Relaxed surfaces of AlVO4 (P-1)

Miller indices refer to the conventional cell with roughly a = 6.5 Å, b = 7.8 Å, c = 9.1 Å, alpha = 96.2°, beta = 107.3°, gamma = 101.5°. A slab's termination, or an adsorbate's site, needn't be the most stable one. Unless it was free, the lattice is the bulk crystal's, which may come from another functional.

A (01-1) slab (12 Al, 48 O and 12 V atoms), relaxed in r2SCAN:
72
Lattice="6.5233 0 0 -2.2914 10.4863 0 0 0 25.7154" pbc="T T F"
O -0.186 4.1 7.279
O 3.506 0.15 7.386
O 1.759 2.186 7.532
O 2.898 4.805 7.506
O 2.877 8.299 7.456
O -0.04 0.231 7.639
Al 4.707 4.526 7.856
O 4.771 6.318 7.934
Al 1.768 0.303 7.986
V 1.377 3.733 7.973
V 2.684 9.931 8
Al 2.849 6.64 8.06
O 1.015 6.572 8.173
O -0.527 8.89 8.306
V -0.42 7.285 8.705
O 4.604 3.44 9.216
O 1.272 3.764 9.642
O 1.879 0.737 9.745
O 2.444 9.899 9.665
O 3.096 6.594 9.84
O -0.535 7.067 10.392
V 4.649 3.184 10.898
O 4.855 1.569 11.247
V 1.531 0.536 11.347
Al 1.364 3.849 11.539
O 3.204 3.765 11.5
V 2.782 6.746 11.458
O -2.111 10.054 11.52
Al 2.541 10.172 11.461
O -0.541 4.204 11.562
O 1.348 5.718 11.718
Al -0.509 6.023 11.839
O 2.383 8.305 11.754
O 1.24 2.105 12.073
O 0.693 10.284 12.062
O 4.259 6.277 12.305
O 2.67 10.323 13.41
O 1.458 4.009 13.642
O -0.287 6.317 13.654
Al 3.206 0.091 13.877
O 1.35 0.396 13.997
O 4.547 8.295 13.961
O 3.238 1.91 14.153
O -0.507 2.35 14.215
Al 1.334 2.265 14.177
O 2.517 6.546 14.195
Al 4.388 6.428 14.255
V 4.147 9.854 14.258
V 1.166 5.578 14.369
O 4.366 4.545 14.469
V 4.572 2.93 14.817
O 0.941 9.534 15.323
O 3.834 10.007 15.876
O 0.819 5.377 15.971
O 1.425 2.35 16.074
O 4.486 6.702 16.05
O 4.617 2.674 16.499
V 0.826 9.315 17.011
O 0.933 7.71 17.409
O -0.608 10.029 17.543
V 1.32 2.381 17.743
Al 0.929 5.811 17.729
V 4.246 6.67 17.716
Al 4.081 9.961 17.655
O 2.159 10.283 17.781
Al 4.514 1.589 17.859
O 2.738 5.883 18.076
O -0.201 1.31 18.209
O 0.939 3.928 18.184
O -0.808 5.964 18.329
O 4.052 8.301 18.26
O 2.883 2.014 18.436

A (001) slab (12 Al, 48 O and 12 V atoms), relaxed in r2SCAN:
72
Lattice="6.5233 0 0 -1.5343 7.5908 0 0 0 30.5771" pbc="T T F"
O 4.681 0.263 7.329
O 4.602 2.952 7.275
O 5.017 5.948 7.289
O 1.918 5.527 7.841
Al 0.113 5.893 7.959
V 3.515 6.502 8.018
V 5.017 3.348 8.743
O 0.051 4.312 8.755
O 0.135 7.354 8.89
Al 1.836 4.219 9.191
O 1.846 2.457 9.264
O 3.665 4.333 9.439
O 5.279 1.99 9.687
O 3.744 6.835 9.766
V 1.854 0.97 10.049
O 3.292 0.767 10.85
O 1.745 5.143 10.775
Al 5.146 0.677 10.93
Al 3.69 5.341 11.031
O -0.992 5.239 11.242
O 0.544 0.928 11.256
V 0.463 5.118 12.055
O 3.467 3.921 12.218
O 3.568 6.753 12.223
O 5.145 1.741 12.511
O 0.516 3.606 12.846
Al 0.475 1.83 12.851
V 3.733 2.598 13.176
O 0.618 6.371 13.157
O 2.258 1.611 13.291
V 3.835 7.043 13.948
O 0.269 0.516 14.126
Al 2.122 0.108 14.502
O 3.984 0.081 14.636
O 4.126 3.113 14.682
O 4.25 5.658 14.737
O 0.333 6.421 15.84
O 1.991 1.375 15.895
O 2.133 4.407 15.941
Al 3.995 4.38 16.075
O -0.676 3.973 16.451
V 0.748 5.037 16.629
O 3.86 2.878 17.286
V 2.384 1.89 17.401
O 3.965 5.709 17.42
O 5.601 0.882 17.732
Al 5.642 2.658 17.726
O 0.972 2.748 18.066
O 2.65 0.567 18.359
O 1.015 5.326 18.354
V 4.119 6.961 18.522
O 5.573 3.56 19.321
O -0.949 6.841 19.335
Al 0.893 6.738 19.546
Al 0.971 3.812 19.647
O 2.825 3.721 19.728
O 2.838 6.937 19.802
V 4.263 3.519 20.528
O 0.839 5.245 20.811
O 0.838 2.498 20.89
O 2.452 0.155 21.138
O 4.271 2.032 21.313
Al 4.281 0.27 21.386
O 4.448 4.725 21.687
O 6.066 0.176 21.822
V 1.1 1.14 21.834
V 1.067 5.578 22.559
Al 4.469 6.186 22.618
O 2.665 6.553 22.736
O 1.436 4.225 23.248
O 1.516 1.537 23.302
O -0.434 6.131 23.288
